Relaxed point defects in Ca3MoO6 (P21/c)

Each is one defect in a periodic cell, named by the atoms that it adds and removes. Nearby atoms may have rearranged, and its site needn't be the most stable one. Unless it was free, the lattice is the bulk crystal's, which may come from another functional.

One O vacancy (Ca24Mo8O47, charge +2), loosely relaxed in r2SCAN:
79
Lattice="-11.026 0 0.0413 -5.5107 5.8118 -7.9532 -5.5107 -5.8118 -7.9532" pbc="T T T"
Ca -13.927 -0.356 -13.969
Ca -19.391 -0.399 -13.718
O -17.185 0.352 -13.747
O -11.654 0.117 -13.647
O -15.597 -1.584 -12.476
O -10.102 -1.706 -12.353
O -14.973 1.014 -12.361
O -9.484 0.959 -12.233
Mo -16.551 0.018 -11.955
Ca -13.779 -2.882 -11.83
Mo -11.034 -0.064 -11.845
Ca -13.87 2.917 -11.814
O -18.119 -1.023 -11.569
O -17.463 1.591 -11.355
O -11.98 1.576 -11.43
O -12.52 -1.104 -11.214
O -15.965 -0.308 -10.15
Ca -10.795 -2.662 -10.118
O -10.354 -0.317 -10.064
Ca -16.745 -2.531 -9.953
Ca -8.131 0.335 -9.979
Ca -13.777 0.384 -9.98
Ca -11.093 3.183 -9.861
Ca -16.729 3.279 -9.901
O -8.592 -3.185 -9.804
O -8.812 2.627 -9.77
O -14.491 -3.323 -9.578
O -14.559 2.56 -9.644
O -12.844 4.471 -8.662
O -7.313 4.539 -8.461
O -12.142 -3.694 -8.411
O -7.256 -1.25 -8.408
O -12.328 1.768 -8.427
O -6.651 1.924 -8.296
O -6.512 -3.771 -8.148
O -14.262 -1.246 -8.004
Mo -8.248 2.916 -7.969
Ca -16.5 -5.762 -7.928
Mo -13.745 -3.022 -7.866
Mo -8.197 -2.891 -7.948
Ca -10.961 0.02 -7.924
Ca -16.403 0.058 -7.928
Mo -13.777 2.938 -7.908
O -9.796 -1.9 -7.662
O -9.156 -4.532 -7.558
O -9.839 3.936 -7.608
O -9.181 1.301 -7.429
O -15.217 4.084 -7.388
O -14.738 1.475 -7.164
O -14.793 -4.271 -7.066
O -12.969 -2.505 -6.203
O -12.949 3.294 -6.218
O -7.799 -2.663 -6.089
Ca -5.492 2.654 -6.054
O -7.736 3.205 -6.125
Ca -10.785 -3.257 -6.037
Ca -10.789 2.563 -5.978
Ca -8.275 -0.336 -5.932
Ca -5.668 -3.376 -5.759
Ca -13.794 -0.293 -5.822
O -11.601 0.347 -5.752
O -6.071 0.346 -5.802
O -4.538 -1.608 -4.73
O -10.11 -1.604 -4.544
O -9.389 0.98 -4.322
O -3.888 0.973 -4.265
Ca -13.666 2.828 -4.089
Ca -13.765 -2.932 -4.04
Mo -11 -0.014 -3.963
Mo -5.473 -0.032 -4.033
O -7.022 -1.096 -3.697
O -12.577 -1.03 -3.569
O -6.443 1.535 -3.435
O -11.886 1.584 -3.393
O -4.903 -0.392 -2.228
O -10.386 -0.342 -2.163
Ca -8.182 0.251 -2.242
Ca -2.71 0.288 -2.068
Ca -5.57 -0.013 -0.045

One Ca vacancy (Ca23Mo8O48, charge -2), loosely relaxed in r2SCAN:
79
Lattice="-11.026 0 0.0413 -5.5107 5.8118 -7.9532 -5.5107 -5.8118 -7.9532" pbc="T T T"
Ca -19.536 -0.395 -13.937
Ca -13.86 -0.36 -13.918
O -17.241 0.313 -13.68
O -11.731 0.311 -13.607
O -15.61 -1.581 -12.475
O -10.103 -1.61 -12.492
O -14.987 1.03 -12.372
O -9.47 1.016 -12.36
Mo -16.558 0.032 -11.906
Mo -11.041 0.018 -11.914
O -18.074 -1.035 -11.45
O -12.551 -1.066 -11.43
O -17.435 1.613 -11.283
O -11.969 1.575 -11.244
O -15.878 -0.304 -10.117
O -10.35 -0.316 -10.117
Ca -8.172 0.346 -9.982
Ca -16.587 -2.56 -9.866
Ca -11.107 -2.536 -9.906
Ca -13.675 0.352 -9.934
Ca -11.13 3.253 -9.833
O -14.372 -3.209 -9.727
O -8.887 -3.215 -9.74
O -8.938 2.546 -9.742
O -14.427 2.615 -9.718
Ca -16.616 3.442 -9.602
O -12.837 -1.283 -8.49
O -7.348 -1.27 -8.5
O -12.857 4.514 -8.473
O -7.454 4.462 -8.511
O -12.154 -3.892 -8.337
O -6.691 -3.874 -8.345
O -12.237 1.874 -8.331
O -6.712 1.889 -8.316
Mo -8.235 -2.903 -7.95
Mo -8.293 2.903 -7.95
Mo -13.752 -2.905 -7.917
Ca -16.535 -0.001 -7.913
Ca -11.022 0 -7.933
Mo -13.81 2.903 -7.917
O -15.335 -1.893 -7.56
O -9.811 -1.878 -7.541
O -15.354 3.871 -7.522
O -9.892 3.889 -7.535
O -14.589 -4.464 -7.353
O -9.187 -4.517 -7.397
O -14.695 1.268 -7.369
O -9.208 1.282 -7.375
Ca -5.427 -3.444 -6.269
O -7.619 -2.616 -6.151
O -13.105 -2.545 -6.127
O -13.155 3.214 -6.129
O -7.671 3.207 -6.143
Ca -10.913 -3.256 -6.032
Ca -10.935 2.536 -5.96
Ca -5.454 2.559 -5.995
Ca -8.367 -0.351 -5.931
Ca -13.869 -0.343 -5.884
O -11.693 0.318 -5.75
O -6.167 0.306 -5.754
O -10.074 -1.574 -4.625
O -4.606 -1.608 -4.591
O -3.972 1.041 -4.424
O -9.491 1.067 -4.436
Ca -8.267 -2.906 -3.957
Mo -11 -0.017 -3.953
Mo -5.484 -0.031 -3.963
Ca -8.265 2.907 -3.957
Ca -13.78 -2.904 -3.937
Ca -13.779 2.906 -3.936
O -12.575 -1.012 -3.51
O -7.058 -1.028 -3.501
O -11.937 1.613 -3.375
O -6.432 1.583 -3.393
O -10.314 -0.312 -2.26
O -4.8 -0.315 -2.191
Ca -8.182 0.36 -1.951
Ca -2.503 0.395 -1.927
Ca -5.511 0 0.018

One Mo vacancy (Ca24Mo7O48, charge -6), relaxed in r2SCAN:
79
Lattice="-11.026 0 0.0413 -5.5107 5.8118 -7.9532 -5.5107 -5.8118 -7.9532" pbc="T T T"
Ca -16.685 -0.086 -15.738
O -11.353 0.15 -14.06
Ca -20.01 -0.386 -13.625
Ca -13.421 -0.268 -13.608
O -17.367 0.351 -13.597
O -15.756 -1.626 -12.6
O -15.041 1.056 -12.499
O -9.884 -2.04 -12.45
O -9.215 1.176 -12.208
Ca -13.974 -2.9 -11.899
Mo -16.533 0 -11.9
O -12.827 -1.177 -11.631
O -12.157 2.037 -11.391
O -18.027 -1.054 -11.301
O -17.312 1.625 -11.199
Ca -11.058 -2.181 -10.555
O -15.701 -0.351 -10.203
Ca -8.62 0.269 -10.231
Ca -13.057 0.385 -10.173
Ca -11.025 3.122 -9.887
O -8.883 -3.055 -9.756
Ca -16.651 -2.443 -9.751
O -10.689 -0.153 -9.777
O -14.49 -3.27 -9.707
O -8.753 2.616 -9.75
Ca -16.648 3.291 -9.727
O -14.512 2.407 -9.623
O -12.864 4.416 -8.717
O -6.787 -3.953 -8.487
O -7.341 4.531 -8.475
O -12.162 -3.85 -8.39
O -7.29 -1.259 -8.371
O -13.043 -1.234 -8.411
O -12.209 1.865 -8.238
O -6.621 1.957 -8.195
Ca -16.383 0.086 -8.061
Mo -13.779 -2.907 -7.923
Mo -8.265 -2.906 -7.945
Mo -13.778 2.907 -7.922
Mo -8.266 2.907 -7.944
Ca -11.123 -0.143 -7.726
O -9.911 3.856 -7.691
O -15.348 3.947 -7.609
O -9.243 -4.55 -7.516
O -15.397 -1.961 -7.455
O -14.518 -4.575 -7.428
O -9.743 -1.859 -7.398
O -9.191 1.281 -7.411
O -14.694 1.397 -7.13
O -13.043 3.406 -6.222
Ca -10.908 -3.368 -6.094
O -7.648 -2.756 -6.132
O -13.069 -2.542 -6.138
Ca -10.91 2.522 -6.119
O -7.779 3.196 -6.137
Ca -8.169 -0.396 -6.03
Ca -5.506 2.691 -6.002
Ca -14.07 -0.432 -5.889
O -5.918 0.289 -5.832
O -11.944 0.435 -5.598
Ca -5.474 -3.633 -5.333
O -10.301 -1.609 -4.685
O -9.512 0.964 -4.596
O -4.555 -1.618 -4.389
O -3.833 0.888 -4.15
Mo -5.509 0 -3.967
Ca -13.57 2.8 -4.033
Ca -13.583 -2.911 -3.947
Ca -8.476 -2.802 -3.86
Mo -11.024 -0.001 -3.945
O -7.186 -0.89 -3.783
O -6.466 1.617 -3.545
O -12.535 -0.965 -3.293
O -11.745 1.607 -3.206
O -10.102 -0.435 -2.294
O -5.103 -0.288 -2.102
Ca -7.976 0.432 -2.005
Ca -2.851 0.398 -1.902
Ca -10.923 0.143 -0.166

One Mo vacancy (Ca24Mo7O48, charge -5, atomic moments summing to 0.9 μB), relaxed in r2SCAN:
79
Lattice="-11.026 0 0.0413 -5.5107 5.8118 -7.9532 -5.5107 -5.8118 -7.9532" pbc="T T T"
Ca -16.703 -0.088 -15.739
O -11.388 0.129 -14.003
Ca -13.528 -0.27 -13.679
Ca -19.948 -0.41 -13.618
O -17.387 0.367 -13.586
O -15.711 -1.589 -12.634
O -15.06 1.083 -12.483
O -9.877 -2.04 -12.449
O -9.269 1.139 -12.16
Ca -13.956 -2.89 -11.89
Mo -16.535 0 -11.899
Ca -19.112 2.89 -11.908
O -12.773 -1.14 -11.675
O -12.165 2.039 -11.393
O -18.01 -1.083 -11.317
O -17.359 1.588 -11.165
Ca -11.011 -2.22 -10.536
O -15.683 -0.367 -10.212
Ca -8.507 0.273 -10.155
Ca -13.122 0.411 -10.178
Ca -11.021 3.129 -9.894
O -8.86 -3.079 -9.758
O -10.65 -0.127 -9.838
O -8.741 2.629 -9.754
O -14.491 -3.274 -9.705
Ca -16.657 -2.458 -9.738
Ca -16.666 3.283 -9.728
O -14.535 2.402 -9.615
O -12.875 4.413 -8.725
O -7.328 4.535 -8.454
O -6.775 -3.957 -8.442
O -12.176 -3.864 -8.391
O -7.287 -1.258 -8.387
O -13.017 -1.248 -8.446
O -12.217 1.86 -8.266
O -6.633 1.941 -8.196
Ca -16.366 0.087 -8.059
Mo -13.779 -2.906 -7.923
Mo -8.267 -2.905 -7.942
Mo -13.779 2.906 -7.923
Mo -8.266 2.907 -7.943
Ca -11.132 -0.125 -7.751
O -9.898 3.87 -7.69
O -15.341 3.952 -7.58
O -9.244 -4.552 -7.5
O -15.383 -1.949 -7.454
O -14.539 -4.563 -7.397
O -9.758 -1.853 -7.444
O -9.203 1.278 -7.433
O -14.683 1.399 -7.121
O -13.022 3.41 -6.232
Ca -10.902 -3.352 -6.108
O -7.669 -2.732 -6.129
O -13.067 -2.54 -6.138
Ca -10.892 2.528 -6.118
O -7.791 3.184 -6.133
Ca -8.175 -0.378 -6.024
Ca -5.51 2.682 -5.994
Ca -14.06 -0.431 -5.876
O -5.91 0.28 -5.831
O -11.926 0.442 -5.61
Ca -5.518 -3.591 -5.353
O -10.282 -1.586 -4.705
O -9.511 0.988 -4.569
O -4.559 -1.632 -4.378
O -3.832 0.879 -4.149
Ca -13.562 2.776 -4.051
Mo -5.51 0 -3.966
Mo -11.023 -0.001 -3.946
Ca -8.484 -2.776 -3.842
O -7.188 -0.88 -3.785
O -6.461 1.631 -3.554
O -12.536 -0.989 -3.323
O -11.766 1.584 -3.187
O -10.12 -0.443 -2.282
O -5.109 -0.281 -2.101
Ca -7.985 0.429 -2.017
Ca -2.845 0.377 -1.911
Ca -10.914 0.126 -0.142

One interstitial O atom (Ca24Mo8O49, charge -2), loosely relaxed in r2SCAN:
81
Lattice="-11.026 0 0.0413 -5.5107 5.8118 -7.9532 -5.5107 -5.8118 -7.9532" pbc="T T T"
Ca -16.567 -0.015 -15.792
Ca -19.423 -0.267 -13.946
Ca -13.813 -0.304 -13.802
O -11.604 0.282 -13.768
O -17.222 0.362 -13.613
O -15.64 -1.58 -12.509
O -10.099 -1.623 -12.49
O -9.48 1.044 -12.407
O -14.968 1.009 -12.247
Ca -19.245 -2.862 -11.936
Ca -13.802 -2.883 -11.873
Mo -16.535 -0.005 -11.865
Mo -11.007 -0.024 -11.902
Ca -19.264 2.873 -11.908
Ca -13.788 2.9 -11.831
O -12.649 -0.919 -11.704
O -18.081 -1.023 -11.384
O -11.899 1.618 -11.352
O -17.459 1.609 -11.257
O -10.341 -0.326 -10.181
O -15.923 -0.321 -10.082
Ca -10.95 -2.863 -9.893
Ca -13.681 0.256 -9.928
Ca -8.11 0.327 -9.858
O -14.479 -3.172 -9.776
Ca -16.697 -2.582 -9.801
O -8.876 2.584 -9.769
Ca -16.624 3.228 -9.796
Ca -11.122 3.262 -9.8
O -8.744 -3.15 -9.737
O -14.456 2.494 -9.611
O -12.508 -1.621 -9.058
O -12.841 4.48 -8.458
O -7.327 4.461 -8.545
O -6.828 -4.054 -8.388
O -7.319 -1.293 -8.35
O -12.229 -3.949 -8.277
O -12.267 1.835 -8.307
O -6.685 1.846 -8.284
Ca -16.485 -5.757 -7.95
Mo -13.835 -2.589 -8.033
Ca -11.157 -0.124 -7.984
Mo -8.27 2.891 -7.972
Mo -8.234 -2.926 -7.877
O -14.09 -0.642 -7.776
Ca -16.311 -0.088 -7.803
Mo -13.787 2.902 -7.833
O -15.734 -2.312 -7.71
O -9.861 3.867 -7.597
O -14.626 -4.57 -7.506
O -9.813 -1.9 -7.532
O -9.208 1.244 -7.487
O -15.33 4.008 -7.509
O -9.256 -4.483 -7.31
O -14.768 1.579 -6.975
O -13.245 -2.539 -6.195
O -7.733 3.205 -6.157
Ca -11.034 -3.244 -6.09
O -7.594 -2.655 -6.095
O -13.002 3.324 -6.113
Ca -8.353 -0.365 -6.01
Ca -10.874 2.487 -6.018
Ca -5.51 2.632 -6.003
Ca -5.344 -3.344 -5.915
O -11.6 0.266 -5.767
O -6.135 0.301 -5.702
Ca -13.803 -0.247 -5.629
O -10.071 -1.621 -4.568
O -4.569 -1.569 -4.49
O -9.457 1.037 -4.458
O -3.971 1.056 -4.165
Mo -10.944 -0.022 -3.956
Mo -5.554 -0.018 -3.909
O -12.559 -1.027 -3.562
O -7.04 -1.06 -3.422
O -11.919 1.567 -3.419
O -6.522 1.577 -3.415
O -10.321 -0.344 -2.201
O -4.903 -0.258 -2.084
Ca -2.661 0.369 -2.066
Ca -8.141 0.471 -1.73

One interstitial O atom (Ca24Mo8O49, charge -1, atomic moments summing to 0.9 μB), loosely relaxed in r2SCAN:
81
Lattice="-11.026 0 0.0413 -5.5107 5.8118 -7.9532 -5.5107 -5.8118 -7.9532" pbc="T T T"
Ca -16.568 -0.004 -15.831
Ca -19.403 -0.315 -13.909
Ca -13.829 -0.291 -13.822
O -11.608 0.269 -13.73
O -17.216 0.364 -13.658
O -15.612 -1.566 -12.525
O -10.098 -1.63 -12.472
O -9.46 1.033 -12.397
O -14.974 1.021 -12.288
Ca -19.257 -2.878 -11.906
Mo -16.534 0.004 -11.898
Mo -10.988 -0.024 -11.893
Ca -19.274 2.89 -11.885
Ca -13.799 2.891 -11.826
O -12.593 -0.98 -11.569
O -18.09 -1.015 -11.462
O -11.893 1.62 -11.373
O -17.452 1.623 -11.302
O -10.303 -0.301 -10.165
O -15.956 -0.305 -10.105
Ca -11.037 -2.679 -9.954
Ca -13.686 0.222 -9.898
Ca -8.07 0.349 -9.925
O -14.398 -3.085 -9.779
Ca -16.666 -2.578 -9.808
Ca -16.621 3.247 -9.827
Ca -11.122 3.253 -9.807
O -8.857 -3.175 -9.724
O -8.893 2.569 -9.745
O -14.453 2.485 -9.635
O -12.43 -1.504 -8.693
O -7.32 4.481 -8.554
O -12.841 4.459 -8.501
O -6.822 -4.036 -8.409
O -12.238 -3.95 -8.354
O -7.317 -1.322 -8.44
O -12.263 1.814 -8.306
O -6.682 1.864 -8.329
Mo -13.802 -2.779 -7.977
Ca -10.958 -0.017 -7.956
Mo -8.257 2.912 -7.961
Ca -16.498 -5.76 -7.928
Mo -8.254 -2.923 -7.9
O -14.308 -0.885 -7.876
Mo -13.79 2.887 -7.864
Ca -16.462 -0.056 -7.84
O -15.747 -2.376 -7.621
O -9.854 3.883 -7.594
O -14.573 -4.591 -7.54
O -9.761 -1.86 -7.458
O -15.314 3.996 -7.498
O -9.136 1.287 -7.376
O -9.257 -4.487 -7.33
O -14.775 1.491 -7.086
O -13.241 -2.574 -6.16
O -7.663 3.261 -6.17
O -7.608 -2.664 -6.103
O -13.048 3.279 -6.12
Ca -10.994 -3.223 -6.046
Ca -10.892 2.523 -5.999
Ca -5.465 2.607 -6.012
Ca -8.341 -0.394 -5.899
Ca -5.434 -3.317 -5.784
O -11.61 0.285 -5.754
Ca -13.815 -0.27 -5.701
O -6.132 0.302 -5.723
O -10.096 -1.619 -4.512
O -4.568 -1.571 -4.487
O -9.461 1.034 -4.403
O -3.96 1.043 -4.234
Ca -8.282 2.921 -3.982
Mo -10.982 -0.005 -3.941
Mo -5.538 -0.001 -3.922
O -12.585 -1.002 -3.557
O -7.077 -1.03 -3.501
O -11.929 1.592 -3.393
O -6.491 1.596 -3.422
O -10.348 -0.312 -2.174
O -4.916 -0.286 -2.118
Ca -2.679 0.377 -2.047
Ca -8.143 0.432 -1.855

One interstitial Ca atom (Ca25Mo8O48, charge +2), loosely relaxed in r2SCAN:
81
Lattice="-11.026 0 0.0413 -5.5107 5.8118 -7.9532 -5.5107 -5.8118 -7.9532" pbc="T T T"
Ca -13.936 -0.375 -13.906
Ca -19.335 -0.338 -13.942
O -17.065 0.028 -13.707
O -11.815 0.403 -13.704
O -10.1 -1.541 -12.856
O -9.545 1.1 -12.56
O -15.501 -1.722 -12.449
O -14.943 0.922 -12.271
Mo -10.976 -0.058 -12.054
Ca -13.739 2.827 -11.971
Ca -8.405 -2.842 -11.863
Mo -16.443 -0.225 -11.872
Ca -8.35 2.893 -11.838
O -17.997 -1.174 -11.491
O -12.46 -1.114 -11.473
O -17.447 1.502 -11.478
O -11.837 1.432 -11.094
O -9.972 -0.597 -10.494
O -15.909 -0.363 -10.078
Ca -7.862 0.29 -10.056
Ca -13.679 0.287 -9.958
Ca -16.6 3.192 -9.872
Ca -11.253 3.395 -9.925
Ca -16.601 -2.643 -9.782
Ca -11.139 -2.518 -9.815
O -14.326 2.583 -9.771
O -8.963 -3.316 -9.663
O -14.283 -3.142 -9.699
O -9.127 2.315 -9.632
Ca -10.552 0.638 -8.8
O -7.175 -1.409 -8.625
O -7.372 4.41 -8.609
O -12.741 -1.239 -8.488
O -6.782 1.802 -8.438
O -12.898 4.579 -8.428
O -6.726 -3.962 -8.309
O -12.168 2 -8.239
O -12.108 -3.773 -8.068
Ca -11.004 -5.742 -7.992
Mo -13.778 -2.913 -7.92
Mo -8.259 -2.889 -7.943
Ca -5.534 -0.034 -7.915
Mo -13.815 2.91 -7.944
Mo -8.28 2.887 -7.91
Ca -5.594 5.752 -7.895
O -9.62 -1.553 -7.757
O -15.419 3.875 -7.686
O -9.772 4.004 -7.549
O -14.699 -4.481 -7.439
O -15.247 -1.828 -7.444
O -14.723 1.29 -7.419
O -9.253 -4.374 -7.235
O -9.26 1.406 -7.129
Ca -11.446 -1.197 -6.682
O -7.618 -2.514 -6.168
O -7.542 3.231 -6.202
Ca -5.352 2.522 -6.122
Ca -11.072 2.652 -6.095
O -13.315 3.204 -6.129
Ca -5.411 -3.231 -6.04
O -13.133 -2.518 -6.037
Ca -14.092 -0.292 -5.797
Ca -8.399 -0.334 -5.838
O -6.189 0.348 -5.712
Ca -11.003 -3.629 -5.645
O -11.869 0.552 -5.542
O -10.223 -1.562 -4.698
O -4.638 -1.574 -4.5
O -4.057 1.096 -4.361
O -9.473 0.954 -4.178
Ca -8.169 2.827 -4.015
Mo -5.579 0.031 -3.926
Mo -11.109 0.09 -3.819
O -12.575 -1.069 -3.469
O -7.108 -1.062 -3.522
O -6.491 1.525 -3.207
O -12.042 1.592 -3.201
O -4.85 -0.329 -2.18
O -10.453 -0.35 -2.09
Ca -8.277 0.288 -2.024
Ca -2.68 0.329 -2.011

One interstitial Mo atom (Ca24Mo9O48, charge +6), loosely relaxed in r2SCAN:
81
Lattice="-11.026 0 0.0413 -5.5107 5.8118 -7.9532 -5.5107 -5.8118 -7.9532" pbc="T T T"
Ca -19.259 -0.382 -13.919
Ca -13.998 -0.434 -13.822
O -16.988 0.155 -13.673
O -11.938 0.566 -13.564
O -10.169 -1.469 -12.99
O -9.526 1.114 -12.568
O -15.562 -1.717 -12.341
O -14.851 0.893 -12.146
Mo -10.95 -0.073 -12.037
Ca -8.527 -2.716 -11.862
Mo -16.489 -0.12 -11.855
Ca -13.394 2.599 -11.892
Ca -8.283 2.893 -11.804
O -18.039 -1.106 -11.514
O -12.421 -1.156 -11.416
O -17.38 1.558 -11.419
O -11.717 1.372 -10.915
O -9.907 -0.69 -10.51
Ca -16.663 -2.595 -10.098
O -15.983 -0.373 -10.023
Ca -13.74 0.257 -9.952
Ca -7.855 0.32 -9.996
Ca -11.126 -2.582 -9.895
Ca -11.147 3.442 -9.855
O -14.215 2.602 -9.776
O -14.385 -3.107 -9.682
O -9.064 2.331 -9.671
Ca -16.496 3.037 -9.736
O -8.898 -3.26 -9.602
Ca -10.581 0.692 -8.893
O -7.361 4.35 -8.788
O -6.526 -3.946 -8.356
O -7.372 -1.371 -8.44
O -12.465 -0.992 -8.348
O -6.749 1.755 -8.347
O -12.921 4.648 -8.309
O -12.22 -3.741 -8.153
O -12.096 2.125 -8.192
Ca -11.025 -5.735 -7.955
Mo -13.917 -3.117 -7.968
Mo -8.038 -3.057 -7.97
Ca -5.505 -0.101 -7.887
Mo -13.764 2.894 -7.918
Mo -8.266 2.889 -7.934
O -15.409 3.853 -7.745
Ca -5.737 5.585 -7.705
O -10.039 -1.668 -7.503
O -14.699 1.262 -7.466
O -9.746 4.015 -7.547
O -14.783 -4.544 -7.387
O -9.135 -4.497 -7.344
O -15.027 -1.825 -7.283
O -9.227 1.408 -7.191
Mo -11.596 -1.186 -6.755
Ca -5.36 2.484 -6.189
O -7.491 3.325 -6.249
O -7.8 -2.603 -6.15
O -12.779 -2.394 -6.071
O -11.853 0.422 -6.069
Ca -11.046 2.675 -6.074
O -13.34 3.145 -6.076
Ca -5.383 -3.185 -5.906
Ca -8.405 -0.344 -5.911
Ca -10.506 -3.607 -5.654
Ca -14.179 -0.144 -5.662
O -6.171 0.289 -5.708
O -10.465 -1.413 -4.956
O -4.609 -1.551 -4.413
O -9.574 0.955 -4.283
O -4.175 1.203 -4.257
Ca -8.183 2.825 -4.093
Mo -5.66 0.039 -3.896
Mo -11.125 0.069 -3.764
O -12.721 -0.883 -3.748
O -7.137 -1.124 -3.553
O -12.083 1.619 -3.526
O -6.657 1.465 -3.174
O -10.571 -0.359 -2.121
O -4.943 -0.249 -2.139
Ca -2.796 0.283 -2.092
Ca -8.288 0.105 -2.039

One interstitial Mo atom (Ca24Mo9O48, charge +5, atomic moments summing to 0.9 μB), loosely relaxed in r2SCAN:
81
Lattice="-11.026 0 0.0413 -5.5107 5.8118 -7.9532 -5.5107 -5.8118 -7.9532" pbc="T T T"
Ca -19.289 -0.373 -13.955
Ca -13.983 -0.42 -13.834
O -17.032 0.097 -13.67
O -11.918 0.547 -13.603
O -10.171 -1.48 -12.985
O -9.529 1.107 -12.57
O -15.55 -1.723 -12.359
O -14.881 0.897 -12.173
Mo -10.958 -0.069 -12.05
Mo -16.477 -0.16 -11.854
Ca -13.462 2.64 -11.919
Ca -8.534 -2.723 -11.848
Ca -8.29 2.887 -11.831
O -18.024 -1.141 -11.484
O -12.433 -1.129 -11.436
O -17.4 1.546 -11.437
O -11.744 1.389 -10.952
O -9.918 -0.681 -10.522
Ca -16.656 -2.609 -10.023
O -15.974 -0.368 -10.029
Ca -7.867 0.323 -10.017
Ca -13.723 0.241 -9.912
Ca -11.177 3.433 -9.869
Ca -11.161 -2.548 -9.841
O -14.23 2.588 -9.776
Ca -16.511 3.062 -9.763
O -14.331 -3.01 -9.684
O -9.081 2.338 -9.674
O -8.955 -3.288 -9.6
Ca -10.615 0.667 -8.893
O -7.371 4.367 -8.75
O -7.34 -1.407 -8.524
O -6.61 -3.994 -8.384
O -12.5 -1.082 -8.359
O -6.757 1.765 -8.372
O -12.925 4.638 -8.327
O -12.232 -3.821 -8.17
O -12.107 2.109 -8.19
Mo -8.085 -3.046 -7.966
Ca -11.008 -5.751 -7.943
Mo -13.871 -3.03 -7.949
Ca -5.535 -0.092 -7.892
Mo -13.775 2.891 -7.923
Mo -8.281 2.881 -7.936
O -15.417 3.851 -7.74
Ca -5.697 5.618 -7.75
O -9.96 -1.668 -7.555
O -14.713 1.264 -7.47
O -9.759 3.997 -7.533
O -14.779 -4.474 -7.392
O -9.184 -4.441 -7.265
O -15.101 -1.797 -7.304
O -9.233 1.382 -7.204
Mo -11.474 -1.176 -6.725
O -7.706 -2.553 -6.177
Ca -5.364 2.486 -6.188
O -7.513 3.293 -6.24
O -12.83 -2.382 -6.125
Ca -11.059 2.641 -6.063
O -13.35 3.151 -6.082
Ca -5.378 -3.187 -5.938
Ca -8.388 -0.323 -5.856
O -11.843 0.412 -5.926
Ca -14.141 -0.194 -5.727
O -6.165 0.304 -5.709
Ca -10.703 -3.621 -5.605
O -10.361 -1.427 -4.893
O -4.609 -1.563 -4.423
O -9.559 1.004 -4.259
O -4.116 1.154 -4.28
Ca -8.167 2.843 -4.073
Mo -5.621 0.038 -3.905
Mo -11.098 0.069 -3.758
O -12.657 -0.945 -3.677
O -7.135 -1.092 -3.549
O -12.084 1.602 -3.466
O -6.593 1.499 -3.203
O -10.503 -0.353 -2.112
O -4.93 -0.264 -2.138
Ca -2.774 0.29 -2.112
Ca -8.235 0.196 -2.013

O in place of one Ca atom (Ca23Mo8O49, charge +2), loosely relaxed in r2SCAN:
80
Lattice="-11.026 0 0.0413 -5.5107 5.8118 -7.9532 -5.5107 -5.8118 -7.9532" pbc="T T T"
Ca -19.46 -0.441 -13.891
Ca -13.789 -0.387 -13.907
O -17.231 0.347 -13.689
O -11.658 0.308 -13.629
O -15.628 -1.569 -12.481
O -10.09 -1.64 -12.436
O -14.957 1.028 -12.391
O -9.447 1.004 -12.394
Ca -19.255 -2.892 -11.875
Ca -13.802 -2.874 -11.922
Mo -16.519 0.023 -11.92
Mo -11.02 0.012 -11.923
Ca -8.347 2.903 -11.819
O -18.062 -1.003 -11.454
O -12.559 -1.041 -11.437
O -17.405 1.698 -11.395
O -11.913 1.601 -11.301
Ca -11.054 -2.563 -10.08
O -10.314 -0.353 -10.113
O -15.895 -0.232 -10.118
Ca -8.134 0.351 -9.964
Ca -13.673 0.455 -10.004
Ca -16.63 -2.456 -9.901
Ca -11.163 3.281 -9.788
O -14.46 -3.229 -9.721
O -8.787 -3.217 -9.683
O -9.006 2.501 -9.699
O -14.349 2.645 -9.722
Ca -16.572 3.306 -9.655
O -7.355 4.382 -8.57
O -7.342 -1.459 -8.479
O -12.829 -1.22 -8.531
O -6.077 -4.327 -8.417
O -6.752 1.8 -8.391
O -12.829 4.523 -8.396
O -12.37 -3.942 -8.342
O -12.206 1.875 -8.302
O -16.199 -5.286 -8.185
Mo -13.73 -2.683 -8.079
Ca -10.953 0.086 -7.988
Mo -8.259 2.892 -7.957
Ca -11.005 -5.772 -7.877
Mo -8.52 -2.807 -7.855
Ca -5.508 -0.003 -7.937
Mo -13.801 2.902 -7.894
O -15.034 -4.797 -7.587
O -8.913 -4.605 -7.558
O -15.413 -1.977 -7.637
O -9.819 3.947 -7.557
O -10.062 -2.015 -7.46
O -15.339 3.848 -7.525
O -14.681 1.25 -7.374
O -9.176 1.257 -7.31
O -13.409 -2.713 -6.203
O -7.623 -2.664 -6.225
O -7.649 3.175 -6.153
Ca -10.913 2.587 -6.079
O -13.149 3.168 -6.094
Ca -5.352 -3.307 -5.985
Ca -5.428 2.583 -5.98
Ca -13.946 -0.309 -5.795
O -11.707 0.277 -5.769
O -6.078 0.315 -5.753
Ca -8.284 -0.2 -5.74
Ca -11.194 -3.196 -5.648
O -4.613 -1.589 -4.531
O -10.033 -1.504 -4.536
O -9.614 1.164 -4.421
O -3.959 1.057 -4.301
Ca -8.252 -2.896 -3.966
Mo -11.099 0.08 -4.002
Mo -5.502 0.007 -3.931
O -12.617 -1 -3.622
O -7.097 -0.988 -3.576
O -6.496 1.595 -3.417
O -11.963 1.557 -3.208
O -10.259 -0.425 -2.309
O -4.896 -0.273 -2.145
Ca -8.131 0.318 -1.936
Ca -2.625 0.299 -1.915
